Relaxed structures from a DFT study of an O vacancy in a stack of amorphous Al2O3 between TiN(001) electrodes

They can include metastable forms and reference structures, such as a clean host or a free molecule. Learned potentials proposed many of the starting structures, and made any amorphous part.

A periodic cell (Al68N65O101Ti65), relaxed in r2SCAN:
299
Lattice="10.79 0 0 0 10.79 0 0.0712 -0.8978 25.9764" pbc="T T T"
N 6.666 0.226 0.048
N 8.283 2.716 0.033
Ti 10.265 3.106 0.03
Ti 7.802 4.777 -0.001
Ti 1.202 5.693 0.027
Ti 9.506 7.323 0.045
N 0.828 7.704 0.018
N 9.113 9.349 0.035
Ti 8.685 0.619 0.067
Ti 2.061 1.439 0.093
Ti 5.488 6.501 0.059
N 7.473 6.91 0.073
Ti 2.892 8.159 0.094
Ti 7.114 8.981 0.132
Ti 0.34 9.702 0.117
Ti 4.631 10.636 0.094
N 3.732 3.976 2.043
Ti 3.324 6.048 2.011
N 8.718 0.65 2.147
Ti 10.786 1.077 2.112
N 2.069 1.484 2.108
Ti 4.14 1.905 2.06
N 6.221 2.316 2.084
Ti 8.298 2.728 2.137
N 10.367 3.142 2.089
Ti 1.651 3.56 2.05
Ti 5.809 4.392 2.099
N 7.878 4.799 2.109
Ti 9.947 5.204 2.088
N 1.244 5.63 2.071
N 5.399 6.467 2.11
Ti 7.464 6.87 2.148
N 9.545 7.285 2.135
Ti 0.843 7.693 2.122
N 2.904 8.123 2.121
Ti 4.98 8.547 2.095
N 7.055 8.957 2.131
Ti 2.49 10.195 2.088
N 4.565 10.621 2.116
Ti 6.642 0.251 2.15
Ti 9.136 9.354 2.173
N 0.419 9.775 2.15
N 6.644 0.241 4.25
N 10.787 1.069 4.224
Ti 2.072 1.484 4.193
N 4.151 1.904 4.202
Ti 6.229 2.318 4.23
N 8.302 2.728 4.224
Ti 10.373 3.148 4.201
N 1.659 3.56 4.195
Ti 3.733 3.977 4.193
N 5.807 4.39 4.201
Ti 7.879 4.801 4.232
N 9.96 5.215 4.204
Ti 1.257 5.637 4.207
N 3.318 6.047 4.196
Ti 5.378 6.46 4.207
N 7.472 6.878 4.248
Ti 2.907 8.119 4.207
N 4.981 8.539 4.202
Ti 0.421 9.777 4.239
N 2.49 10.198 4.208
Ti 4.554 10.622 4.21
Ti 8.725 0.657 4.259
Ti 9.552 7.283 4.26
N 0.828 7.703 4.25
Ti 7.056 8.953 4.262
N 9.129 9.367 4.278
N 4.56 -0.175 6.311
Ti 10.794 1.073 6.342
N 2.075 1.485 6.299
Ti 4.144 1.916 6.332
N 6.228 2.314 6.306
Ti 8.306 2.724 6.33
N 10.381 3.15 6.345
Ti 1.669 3.573 6.331
N 3.731 3.974 6.287
Ti 5.784 4.386 6.301
N 7.889 4.807 6.328
Ti 9.99 5.23 6.316
N 1.25 5.635 6.322
N 5.39 6.463 6.312
N 2.903 8.118 6.333
Ti 4.973 8.535 6.318
N 7.053 8.952 6.344
N 0.416 9.78 6.346
Ti 2.485 10.199 6.333
Ti 6.642 0.22 6.352
N 8.719 0.654 6.369
Ti 3.315 6.029 6.37
Ti 7.473 6.896 6.361
N 9.549 7.291 6.366
Ti 0.83 7.697 6.375
Ti 9.132 9.367 6.378
Ti 4.486 -0.239 8.343
Ti 2.004 1.423 8.332
Ti 6.298 2.391 8.322
Ti 3.807 3.97 8.327
Ti 5.395 6.458 8.342
Ti 8.808 0.721 8.41
Ti 10.297 3.188 8.429
N 5.824 4.385 8.433
Ti 7.896 4.759 8.351
N 9.959 5.241 8.413
Ti 1.217 5.659 8.359
Ti 9.561 7.231 8.385
Ti 2.949 8.182 8.408
N 4.978 8.536 8.443
Ti 6.974 8.94 8.369
Ti 0.465 9.787 8.382
N 6.638 0.236 8.543
N 10.795 1.073 8.504
N 4.154 1.903 8.506
N 8.312 2.736 8.502
N 1.652 3.579 8.498
N 2.475 10.205 8.483
N 3.354 6.037 8.588
N 7.471 6.87 8.613
N 9.14 9.35 8.592
N 0.819 7.691 8.66
Al 6.575 0.356 10.425
Al 4.131 1.902 10.433
Al 1.637 3.516 10.43
O 3.526 3.896 10.446
O 4.657 -0.054 10.471
O 2.197 1.612 10.462
O 6.095 2.233 10.485
O 10.606 3.575 10.512
Al 3.534 5.894 10.509
Al 7.212 6.824 10.514
O 7.223 8.813 10.525
O 8.518 0.348 10.596
O 7.867 5.007 10.628
O 5.404 6.421 10.629
O 2.823 8.112 10.558
Al 9.138 9.319 10.582
O 0.295 9.612 10.611
O 1.567 5.807 10.75
Al 0.917 7.775 10.697
O 9.678 7.49 10.872
Al 1.228 0.241 11.178
Al 6.83 3.65 11.325
Al 3.783 9.382 11.371
Al 9.371 4.353 11.453
O 8.356 2.901 11.941
O 10.728 1.135 12.028
Al 8.917 1.201 12.118
O 6.634 0.058 12.201
O 4.346 1.902 12.241
O 1.667 3.453 12.242
O 2.481 10.303 12.221
O 3.572 6.021 12.326
Al 6.871 9.009 12.35
O 7.279 7.101 12.38
O 5.062 8.612 12.424
Al 5.344 6.461 12.539
O 8.75 9.175 12.539
O 5.961 4.595 12.578
Al 1.824 5.889 12.567
Al 9.202 7.27 12.748
O 0.95 7.514 12.675
O 9.769 5.45 12.842
Al 3.108 2.791 12.999
Al 0.6 2.293 13.132
Al 5.538 0.965 13.219
O 8.886 0.651 13.839
O 2.055 1.609 13.834
Al 2.681 -0.159 14.089
O 4.504 -0.092 14.116
O 6.395 2.181 14.068
Al 5.704 3.724 14.081
O 1.488 5.046 14.052
O 10.125 2.954 14.16
O 3.909 3.667 14.283
O 5.197 6.999 14.299
Al 1.308 8.29 14.267
O 2.975 8.775 14.327
Al 8.636 9.691 14.346
Al 4.769 8.814 14.384
Al 10.608 4.672 14.493
O 6.813 9.409 14.488
O 9.343 7.976 14.577
O 0.789 9.986 14.659
Al 9.11 1.677 15.273
O 6.263 4.759 15.409
Al 2.621 4.099 15.479
O 9.426 5.468 15.557
O 0.916 7.19 15.583
Al 4.942 5.988 15.664
O 2.687 0.472 15.958
O 0.925 3.937 16.04
O 3.225 5.672 15.959
O 8.416 -0.119 16.125
Al 0.976 0.088 16.149
Al 9.988 7.148 16.123
Al 7.949 4.722 16.178
Al 6.453 10.071 16.227
O 8.122 2.884 16.273
O 4.937 9.047 16.266
O 10.58 1.427 16.367
O 5.803 1.004 16.609
Al 4.018 1.324 16.745
O 3.473 3.05 16.859
Al 1.882 6.291 16.981
O 9.885 8.602 17.25
Al 0.355 2.877 17.281
O 5.174 6.525 17.302
Al 6.819 2.24 17.39
O 7.766 5.689 17.574
O 2.513 7.857 17.671
Al 4.297 8.072 17.658
O 1.071 -0.59 17.798
O 0.232 6.56 17.787
O 7.079 9.454 17.836
Al 8.795 9.889 17.76
O 6.017 3.62 18.146
Al 0.769 8.406 18.13
Al 6.214 5.421 18.228
O 1.947 4.947 18.287
O 3.829 0.762 18.393
O 1.529 2.205 18.417
O 10.069 3.766 18.388
Al 2.868 3.473 18.581
Al 2.088 0.55 18.672
O 7.891 1.466 18.673
Al 0.239 5.274 19.098
Al 8.894 2.819 19.33
Al 6.208 8.793 19.275
O 9.276 9.962 19.506
O 5.509 5.481 19.836
O 0.468 8.335 19.886
O 9.648 6.16 20.03
O 5.695 -0.55 20.131
Al 6.976 0.674 20.14
O 5.757 1.856 20.12
O 3.76 3.295 20.096
Al 4.317 0.722 20.212
Al 5.727 3.633 20.163
O 7.762 3.862 20.154
O 7.531 8.009 20.161
Al 9.429 8.012 20.215
O 2.473 0.22 20.277
O 9.983 1.916 20.397
O 2.904 6.962 20.431
Al 4.582 6.815 20.525
O 0.906 4.456 20.627
Al 9.641 0.217 20.929
Al 8.662 5.105 21.054
Al 1.762 8.043 21.107
Al 0.173 3.001 21.441
O 7.959 0.315 21.553
O 5.38 7.568 21.879
O 0.159 0.061 22.031
Al 2.019 0.373 21.974
O 3.967 1.108 21.987
O 1.709 2.329 22.043
Al 3.755 3.12 22.015
O 5.546 3.712 21.988
Al 7.292 7.703 21.957
O 9.183 8.182 21.984
O 9.691 4.084 22.08
Al 1.482 5.281 22.117
O 7.497 5.911 22.062
O 2.356 9.331 22.116
O 0.893 6.926 22.209
O 3.177 4.895 22.397
Al 6.598 4.68 23.059
Al 10.38 7.656 23.196
Al 7.399 -0.201 23.27
O 6.843 8.826 23.335
O 0.947 4.395 23.645
Al 5.074 8.169 23.611
Al 4.423 0.895 23.78
O 6.209 0.976 23.825
O 3.551 2.676 23.832
Al 10.712 0.132 23.886
O 1.97 0.399 23.865
O 10.657 2.023 23.941
Al 1.62 2.588 23.928
Al 9.761 4.461 23.871
Al 3.717 5.648 23.896
O 5.47 5.713 23.929
O 3.311 7.414 23.856
Al 2.46 9.196 23.906
O 4.291 9.79 23.902
O 8.957 -0.217 24.015
O 7.957 4.04 23.983
O 9.69 6.276 23.988
O 0.506 8.979 23.996
N 3.374 5.174 25.697
N 4.225 0.984 25.826
N 10.005 4.292 25.841
N 5.132 7.717 25.801
N 10.851 0.144 25.935
N 1.722 2.647 25.87
N 5.875 3.494 25.927
N 2.534 9.279 25.894
Ti 6.366 1.411 25.958
Ti 3.89 3.069 25.953

A periodic cell (Al68N65O101Ti65), relaxed in r2SCAN:
299
Lattice="10.79 0 0 0 10.79 0 0.0712 -0.8978 25.9764" pbc="T T T"
N 6.672 0.214 0.044
N 8.296 2.707 0.033
Ti 10.281 3.105 0.03
Ti 7.819 4.765 0.004
Ti 1.215 5.69 0.039
Ti 9.518 7.315 0.04
N 0.838 7.7 0.023
N 9.118 9.341 0.026
Ti 8.688 0.612 0.058
Ti 2.068 1.436 0.085
Ti 5.508 6.477 0.06
N 7.485 6.896 0.066
Ti 2.895 8.156 0.098
Ti 7.123 8.966 0.133
Ti 0.343 9.698 0.111
Ti 4.636 10.629 0.091
N 3.742 3.969 2.047
Ti 3.332 6.043 2.024
Ti 6.649 0.243 2.147
N 8.725 0.643 2.142
Ti 10.793 1.074 2.107
N 2.075 1.478 2.104
Ti 4.146 1.896 2.054
N 6.229 2.307 2.081
Ti 8.307 2.719 2.136
N 10.376 3.137 2.088
Ti 1.659 3.554 2.051
Ti 5.821 4.382 2.103
N 7.888 4.791 2.111
Ti 9.958 5.198 2.089
N 1.253 5.625 2.076
N 5.408 6.458 2.111
Ti 7.473 6.862 2.148
N 9.553 7.279 2.133
Ti 0.85 7.689 2.124
N 2.91 8.116 2.125
Ti 4.986 8.538 2.093
N 7.061 8.947 2.129
N 0.424 9.771 2.147
Ti 2.496 10.188 2.085
N 4.572 10.613 2.113
Ti 9.141 9.348 2.169
N 6.649 0.235 4.247
N 10.792 1.064 4.221
Ti 2.077 1.478 4.191
N 4.157 1.898 4.199
Ti 6.234 2.311 4.231
N 8.308 2.721 4.224
Ti 10.379 3.142 4.198
N 1.664 3.555 4.195
Ti 3.739 3.969 4.192
N 5.814 4.383 4.204
Ti 7.887 4.795 4.232
N 9.965 5.21 4.204
Ti 1.261 5.632 4.208
N 3.325 6.042 4.199
Ti 5.386 6.453 4.207
N 7.478 6.872 4.248
Ti 2.913 8.115 4.207
N 4.987 8.533 4.199
Ti 0.425 9.772 4.237
N 2.495 10.193 4.206
Ti 4.56 10.617 4.206
Ti 8.73 0.651 4.257
Ti 9.556 7.279 4.26
N 0.833 7.698 4.252
Ti 7.062 8.946 4.26
N 9.134 9.362 4.276
N 4.564 -0.179 6.309
Ti 10.797 1.069 6.34
N 2.078 1.48 6.297
Ti 4.147 1.911 6.332
N 6.231 2.309 6.307
Ti 8.31 2.72 6.329
N 10.384 3.147 6.345
Ti 1.672 3.568 6.331
N 3.735 3.969 6.287
Ti 5.788 4.382 6.301
N 7.892 4.803 6.329
Ti 9.993 5.227 6.317
N 1.253 5.631 6.324
N 5.394 6.459 6.314
N 2.906 8.114 6.334
Ti 4.977 8.531 6.318
N 7.057 8.947 6.344
N 0.418 9.776 6.345
Ti 2.488 10.195 6.33
Ti 6.645 0.215 6.35
N 8.722 0.65 6.368
Ti 3.318 6.025 6.37
Ti 7.477 6.892 6.362
N 9.553 7.287 6.367
Ti 0.833 7.693 6.376
Ti 9.135 9.362 6.378
Ti 4.487 -0.241 8.343
Ti 2.005 1.419 8.331
Ti 6.3 2.387 8.324
Ti 3.808 3.966 8.328
Ti 5.397 6.455 8.346
Ti 8.81 0.717 8.411
Ti 10.298 3.187 8.432
N 5.825 4.381 8.43
Ti 7.897 4.757 8.354
N 9.96 5.238 8.412
Ti 1.218 5.657 8.362
Ti 9.561 7.229 8.39
Ti 2.95 8.18 8.411
N 4.979 8.533 8.441
Ti 6.976 8.938 8.372
Ti 0.466 9.783 8.383
N 6.638 0.233 8.541
N 10.796 1.07 8.501
N 4.154 1.899 8.503
N 8.313 2.733 8.5
N 1.652 3.576 8.496
N 2.476 10.202 8.478
N 3.356 6.034 8.587
N 7.471 6.869 8.615
N 9.139 9.348 8.59
N 0.82 7.689 8.658
Al 6.575 0.348 10.426
Al 4.131 1.897 10.434
Al 1.635 3.513 10.43
O 3.526 3.894 10.44
O 4.656 -0.057 10.468
O 2.195 1.608 10.454
O 6.093 2.232 10.482
O 10.602 3.579 10.51
Al 3.534 5.885 10.51
Al 7.21 6.826 10.521
O 7.219 8.819 10.529
O 8.517 0.349 10.591
O 7.861 5.005 10.628
O 5.401 6.418 10.628
O 2.82 8.115 10.555
Al 9.134 9.318 10.588
O 0.293 9.613 10.607
O 1.566 5.802 10.745
Al 0.916 7.776 10.699
O 9.673 7.487 10.863
Al 1.222 0.244 11.18
Al 6.824 3.648 11.333
Al 3.779 9.382 11.376
Al 9.366 4.354 11.458
O 8.352 2.901 11.938
O 10.724 1.142 12.025
Al 8.912 1.201 12.116
O 6.633 0.063 12.2
O 4.341 1.897 12.238
O 1.668 3.442 12.237
O 2.475 10.306 12.217
O 3.565 6.019 12.325
O 7.278 7.104 12.382
O 5.058 8.61 12.424
Al 6.87 9.014 12.371
Al 5.339 6.457 12.544
O 8.758 9.178 12.533
O 5.956 4.597 12.582
Al 1.816 5.885 12.566
O 0.941 7.511 12.666
O 9.755 5.453 12.846
Al 9.198 7.271 12.75
Al 3.102 2.778 13.003
Al 0.59 2.297 13.138
Al 5.535 0.966 13.222
O 8.885 0.658 13.834
O 2.042 1.604 13.838
O 1.466 5.035 14.042
Al 2.672 -0.164 14.088
O 4.494 -0.093 14.107
O 6.39 2.188 14.062
Al 5.695 3.731 14.092
O 10.111 2.959 14.161
O 3.899 3.659 14.281
O 5.189 6.99 14.299
Al 1.291 8.287 14.264
O 2.958 8.772 14.31
Al 8.646 9.698 14.348
Al 4.752 8.804 14.379
Al 10.588 4.676 14.508
O 6.825 9.412 14.465
O 9.343 7.976 14.571
O 0.772 9.983 14.659
Al 9.095 1.681 15.275
O 6.246 4.763 15.424
Al 2.61 4.098 15.473
O 9.398 5.468 15.579
O 0.901 7.178 15.569
Al 4.929 5.999 15.684
O 3.206 5.673 15.936
O 2.678 0.462 15.958
O 0.914 3.935 16.036
O 8.426 -0.121 16.111
Al 0.963 0.088 16.149
Al 9.98 7.148 16.122
Al 7.917 4.732 16.218
O 4.941 9.025 16.222
Al 6.441 10.058 16.225
O 8.108 2.888 16.284
O 10.572 1.432 16.364
O 5.798 1.004 16.601
Al 4.014 1.312 16.741
O 3.47 3.041 16.853
Al 1.885 6.3 16.978
Al 0.354 2.874 17.28
O 5.111 6.502 17.335
O 9.869 8.598 17.252
Al 6.81 2.234 17.398
O 7.711 5.688 17.619
O 2.488 7.87 17.657
Al 4.291 8.108 17.689
O 1.047 -0.581 17.801
O 0.225 6.557 17.779
Al 8.788 9.898 17.758
O 7.073 9.505 17.854
Al 0.758 8.408 18.125
O 6.015 3.615 18.175
O 1.949 4.939 18.275
Al 6.152 5.446 18.291
O 3.827 0.747 18.39
O 1.528 2.198 18.416
O 10.07 3.763 18.39
Al 2.87 3.462 18.57
Al 2.087 0.542 18.67
O 7.904 1.455 18.665
Al 0.238 5.276 19.083
Al 6.123 8.765 19.246
Al 8.904 2.802 19.327
O 9.25 9.957 19.516
O 5.445 5.413 19.909
O 0.444 8.341 19.879
O 9.643 6.149 20.027
Al 6.988 0.611 20.115
O 5.762 1.8 20.089
O 3.755 3.265 20.093
Al 5.768 3.573 20.14
O 7.47 7.975 20.148
O 5.696 -0.599 20.203
Al 4.329 0.655 20.202
O 7.777 3.829 20.178
Al 9.386 8.004 20.208
O 2.476 0.198 20.275
O 10.011 1.915 20.39
O 2.887 6.951 20.418
O 0.937 4.464 20.61
Al 9.649 0.22 20.924
Al 4.34 6.28 21.004
Al 8.674 5.09 21.061
Al 1.758 8.057 21.075
Al 0.209 3.007 21.42
O 7.973 0.331 21.546
Al 7.218 7.648 21.927
O 0.165 0.069 22.033
Al 2.023 0.359 21.971
O 3.979 1.086 21.989
O 1.746 2.333 22.021
Al 3.785 3.03 21.97
O 5.559 3.654 21.97
O 5.314 7.398 21.971
O 9.147 8.155 21.976
O 9.743 4.093 22.084
Al 1.524 5.33 22.06
O 7.492 5.863 22.077
O 2.353 9.322 22.118
O 3.324 5.07 22.234
O 0.886 6.946 22.19
Al 6.614 4.604 23.067
Al 7.401 -0.211 23.238
Al 10.364 7.653 23.177
O 6.802 8.834 23.266
O 1.102 4.431 23.607
Al 5.061 8.161 23.631
Al 4.432 0.867 23.782
O 6.214 0.962 23.82
O 3.559 2.748 23.798
Al 10.711 0.15 23.882
O 1.98 0.419 23.858
O 10.677 2.066 23.925
Al 1.652 2.602 23.915
Al 9.777 4.442 23.869
Al 3.705 5.599 23.939
O 3.29 7.373 23.88
Al 2.445 9.171 23.904
O 4.274 9.774 23.901
O 8.956 -0.214 24.005
O 7.985 3.994 23.981
O 5.453 5.562 23.965
O 9.718 6.256 23.984
O 0.501 8.974 23.99
N 3.378 5.161 25.732
N 4.23 0.98 25.803
N 10.03 4.286 25.825
N 5.147 7.705 25.763
N 10.856 0.146 25.919
N 1.739 2.645 25.864
N 5.891 3.477 25.942
N 2.534 9.274 25.89
Ti 6.376 1.403 25.954
Ti 3.9 3.058 25.965

A periodic cell (Al68N65O101Ti65), relaxed in r2SCAN:
299
Lattice="10.79 0 0 0 10.79 0 0.0712 -0.8978 25.9764" pbc="T T T"
N 6.679 0.2 0.044
N 8.301 2.69 0.036
Ti 10.288 3.082 0.036
Ti 7.822 4.75 0.016
Ti 1.218 5.667 0.043
Ti 9.53 7.298 0.035
N 0.845 7.68 0.025
N 9.127 9.324 0.023
Ti 8.696 0.597 0.058
Ti 2.074 1.411 0.088
Ti 5.513 6.455 0.062
N 7.492 6.88 0.055
Ti 2.894 8.141 0.103
Ti 7.136 8.951 0.131
Ti 0.349 9.679 0.107
Ti 4.641 10.618 0.097
N 3.746 3.958 2.049
Ti 3.335 6.032 2.029
Ti 6.655 0.232 2.148
N 8.73 0.633 2.142
Ti 0.008 1.062 2.108
N 2.08 1.467 2.105
Ti 4.151 1.885 2.053
N 6.233 2.297 2.083
Ti 8.312 2.709 2.138
N 10.38 3.126 2.091
Ti 1.663 3.543 2.053
Ti 5.824 4.373 2.106
N 7.892 4.781 2.116
Ti 9.963 5.188 2.09
N 1.257 5.614 2.08
N 5.412 6.448 2.112
Ti 7.478 6.854 2.144
N 9.558 7.268 2.129
Ti 0.854 7.677 2.126
N 2.915 8.106 2.128
Ti 4.993 8.528 2.094
N 7.068 8.937 2.129
N 0.429 9.759 2.144
Ti 2.502 10.176 2.086
N 4.577 10.603 2.117
Ti 9.146 9.337 2.168
N 6.654 0.234 4.248
N 10.796 1.063 4.22
Ti 2.082 1.476 4.192
N 4.161 1.896 4.201
Ti 6.237 2.31 4.233
N 8.311 2.72 4.226
Ti 10.382 3.14 4.199
N 1.668 3.553 4.197
Ti 3.743 3.966 4.194
N 5.818 4.381 4.208
Ti 7.89 4.795 4.234
N 9.968 5.209 4.206
Ti 1.263 5.63 4.211
N 3.329 6.04 4.201
Ti 5.392 6.451 4.208
Ti 2.917 8.114 4.208
N 4.992 8.531 4.2
Ti 0.429 9.769 4.237
N 2.499 10.191 4.205
Ti 4.564 10.617 4.207
Ti 8.734 0.648 4.257
N 7.481 6.871 4.25
Ti 9.558 7.278 4.259
N 0.836 7.696 4.252
Ti 7.066 8.944 4.26
N 9.138 9.361 4.275
N 4.569 -0.172 6.306
Ti 10.799 1.077 6.339
N 2.082 1.487 6.296
Ti 4.153 1.919 6.336
N 6.235 2.317 6.315
Ti 8.311 2.729 6.33
N 10.386 3.155 6.346
Ti 1.672 3.576 6.333
N 3.738 3.975 6.292
Ti 5.791 4.389 6.305
N 7.893 4.811 6.336
Ti 9.992 5.235 6.32
N 1.254 5.638 6.327
N 5.397 6.465 6.32
N 2.909 8.12 6.333
Ti 4.982 8.536 6.32
N 7.06 8.954 6.347
N 0.421 9.783 6.343
Ti 2.493 10.202 6.329
Ti 6.652 0.225 6.351
N 8.725 0.658 6.369
Ti 3.322 6.031 6.37
Ti 7.48 6.899 6.37
N 9.553 7.295 6.37
Ti 0.833 7.699 6.377
Ti 9.136 9.37 6.379
Ti 4.497 -0.221 8.337
Ti 2.014 1.428 8.329
Ti 6.304 2.394 8.341
Ti 3.811 3.97 8.334
Ti 8.811 0.732 8.416
Ti 10.298 3.199 8.435
N 5.825 4.394 8.432
Ti 7.895 4.777 8.37
N 9.958 5.253 8.415
Ti 1.208 5.671 8.366
Ti 5.407 6.469 8.357
Ti 9.555 7.248 8.404
Ti 2.952 8.201 8.404
N 4.983 8.549 8.441
Ti 6.982 8.959 8.377
Ti 0.466 9.8 8.379
N 6.645 0.249 8.542
N 10.8 1.085 8.497
N 4.158 1.911 8.508
N 8.315 2.749 8.501
N 1.651 3.587 8.493
N 2.482 10.217 8.474
N 3.354 6.049 8.575
N 7.47 6.899 8.636
N 0.82 7.71 8.64
N 9.14 9.371 8.586
Al 4.164 1.894 10.448
Al 1.631 3.493 10.426
O 3.51 3.915 10.442
O 4.683 -0.036 10.46
Al 6.602 0.279 10.452
O 2.198 1.626 10.451
O 6.088 2.252 10.488
O 10.597 3.586 10.502
Al 3.497 5.91 10.478
Al 7.233 6.882 10.549
O 2.818 8.148 10.542
O 8.536 0.388 10.58
O 7.851 5.022 10.638
O 5.411 6.447 10.625
O 7.201 8.942 10.569
Al 9.139 9.36 10.603
O 0.303 9.633 10.593
O 1.519 5.868 10.714
Al 0.909 7.801 10.671
O 9.626 7.508 10.806
Al 1.215 0.272 11.178
Al 3.791 9.42 11.335
Al 6.817 3.658 11.359
Al 9.359 4.364 11.455
O 10.718 1.163 12.025
O 8.345 2.924 11.958
Al 8.884 1.217 12.133
O 1.652 3.479 12.236
O 2.501 10.356 12.192
O 6.686 0.157 12.257
O 4.333 1.883 12.262
O 3.518 6.036 12.262
O 7.31 7.169 12.387
O 5.052 8.712 12.431
Al 1.776 5.934 12.537
Al 5.312 6.383 12.493
Al 6.934 9.084 12.525
O 8.867 9.234 12.527
O 5.948 4.616 12.599
O 0.861 7.551 12.642
Al 9.238 7.303 12.733
O 9.763 5.475 12.825
Al 3.106 2.829 12.982
Al 0.581 2.326 13.139
Al 5.563 1.03 13.294
O 2.048 1.62 13.807
O 8.899 0.754 13.853
Al 2.746 -0.074 14.036
O 1.449 5.121 14.03
O 4.55 -0.124 14.159
O 6.271 2.315 14.178
O 10.151 3.021 14.183
O 3.856 3.743 14.246
Al 5.644 3.905 14.2
O 5.05 6.923 14.157
Al 4.533 8.688 14.237
Al 1.078 8.338 14.276
O 2.756 8.886 14.289
Al 8.927 9.774 14.395
Al 10.573 4.736 14.49
O 9.432 7.934 14.536
O 7.07 9.465 14.459
O 0.377 9.962 14.723
Al 9.138 1.703 15.331
Al 2.657 4.255 15.447
O 6.205 4.975 15.506
O 9.35 5.459 15.585
O 0.871 7.226 15.626
O 2.62 0.419 15.906
O 3.211 5.833 15.938
Al 4.908 6.51 15.857
O 5.048 8.555 15.974
Al 0.878 0.1 16.13
O 0.968 4.126 16.088
Al 9.941 7.107 16.145
Al 6.307 9.824 16.096
O 8.694 -0.042 16.157
Al 7.858 4.747 16.238
O 10.678 1.572 16.333
O 8.069 2.885 16.299
O 5.755 0.849 16.572
Al 3.975 1.294 16.695
O 3.462 3.044 16.817
Al 1.806 6.266 16.963
Al 6.78 2.119 17.344
Al 0.433 2.968 17.271
O 9.788 8.513 17.303
O 4.904 6.345 17.636
O 7.663 5.643 17.689
O 7.047 9.387 17.708
Al 8.755 9.883 17.729
O 0.982 -0.587 17.78
O 0.152 6.476 17.776
O 2.37 7.798 17.797
Al 0.676 8.384 18.112
O 5.996 3.48 18.202
O 1.974 4.945 18.337
Al 6.112 5.295 18.322
O 3.793 0.754 18.358
O 1.544 2.212 18.43
O 10.073 3.74 18.397
Al 2.052 0.531 18.646
Al 2.905 3.449 18.562
Al 3.946 7.588 18.596
O 7.872 1.382 18.652
Al 0.21 5.239 19.098
Al 6.136 8.693 19.153
Al 8.891 2.744 19.28
O 9.218 9.906 19.504
O 0.45 8.289 19.88
O 5.479 5.314 19.988
O 5.708 -0.648 20.082
Al 6.991 0.559 20.115
O 3.759 3.216 20.106
O 9.633 6.101 20.055
O 7.465 7.946 20.141
O 2.467 0.125 20.24
Al 4.326 0.59 20.157
O 5.755 1.731 20.167
Al 5.786 3.488 20.184
O 7.783 3.748 20.195
O 3.148 7.097 20.244
Al 9.364 7.958 20.187
O 9.997 1.856 20.359
O 0.933 4.422 20.621
Al 9.643 0.162 20.911
Al 1.814 8.029 21.018
Al 8.668 5.026 21.073
Al 4.415 6.185 21.108
Al 0.201 2.938 21.386
O 7.972 0.276 21.547
Al 7.229 7.616 21.93
O 0.171 0.033 22.016
Al 2.033 0.307 21.951
O 3.957 1.005 21.975
O 1.746 2.296 22.007
Al 3.782 2.924 21.952
O 5.535 3.604 22.008
O 5.337 7.353 22.034
O 9.168 8.11 21.962
O 9.765 4.042 22.094
Al 1.47 5.232 22.111
O 7.491 5.816 22.087
O 0.972 6.898 22.123
O 2.377 9.269 22.1
O 3.291 5.132 22.209
Al 6.606 4.56 23.088
Al 10.413 7.607 23.131
Al 7.411 -0.24 23.245
O 6.825 8.807 23.276
O 1.132 4.387 23.652
Al 5.087 8.13 23.68
O 1.977 0.379 23.843
Al 4.439 0.823 23.781
O 6.217 0.935 23.811
O 3.553 2.71 23.777
Al 10.721 0.123 23.874
O 10.682 2.036 23.92
Al 1.657 2.552 23.918
Al 9.77 4.394 23.88
O 3.286 7.355 23.895
Al 2.457 9.133 23.899
O 4.282 9.743 23.903
O 8.968 -0.234 24.004
O 7.987 3.958 23.984
O 5.43 5.513 23.967
Al 3.682 5.58 23.951
O 9.777 6.214 23.953
O 0.522 8.926 23.971
N 3.378 5.14 25.741
N 4.235 0.961 25.798
N 10.032 4.263 25.826
N 5.159 7.69 25.75
N 0.074 0.123 25.914
N 1.745 2.618 25.865
N 5.895 3.46 25.944
N 2.541 9.255 25.891
Ti 6.381 1.39 25.957
Ti 3.903 3.036 25.97
